Relaxed point defects in MgCa3Te4 (Cmmm)

Each is one defect in a periodic cell, named by the atoms that it adds and removes. Nearby atoms may have rearranged, and its site needn't be the most stable one. Unless it was free, the lattice is the bulk crystal's, which may come from another functional.

One interstitial H atom (Ca12HMg4Te16, net moment 0.5 μB), relaxed in r2SCAN with the lattice free:
33
Lattice="0 -8.9106 0 -6.3009 -4.4553 8.8614 0 17.8211 -17.7229" pbc="T T T"
Te -3.104 8.917 -13.279
Ca -3.143 6.69 -11.076
Ca -3.143 11.145 -11.076
Te -3.183 4.462 -8.873
Te -3.085 8.917 -8.851
Ca -6.295 8.917 -8.818
Ca -3.138 2.246 -6.645
Te -6.295 2.542 -6.645
Te -6.295 6.382 -6.645
Ca -3.138 6.679 -6.645
H -6.268 8.917 -6.645
Ca -6.295 8.917 -4.472
Te -3.085 0.007 -4.44
Te -3.183 4.462 -4.417
Mg -6.29 4.462 -4.319
Ca -3.143 -2.22 -2.214
Ca -3.143 2.234 -2.214
Te -6.294 2.354 -2.211
Te -6.294 6.571 -2.211
Mg -6.297 -4.448 0.014
Te -3.202 -4.448 0.011
Ca -6.293 0.007 -0.002
Te -3.104 0.007 -0.011
Ca -3.151 -6.688 2.216
Te -6.295 -6.555 2.216
Te -6.295 -2.342 2.216
Ca -3.151 -2.209 2.216
Ca -6.293 -8.904 4.434
Mg -6.297 -4.448 4.419
Te -3.202 -4.448 4.421
Te -6.294 -6.557 6.644
Te -6.294 -2.34 6.644
Mg -6.29 -4.448 8.752
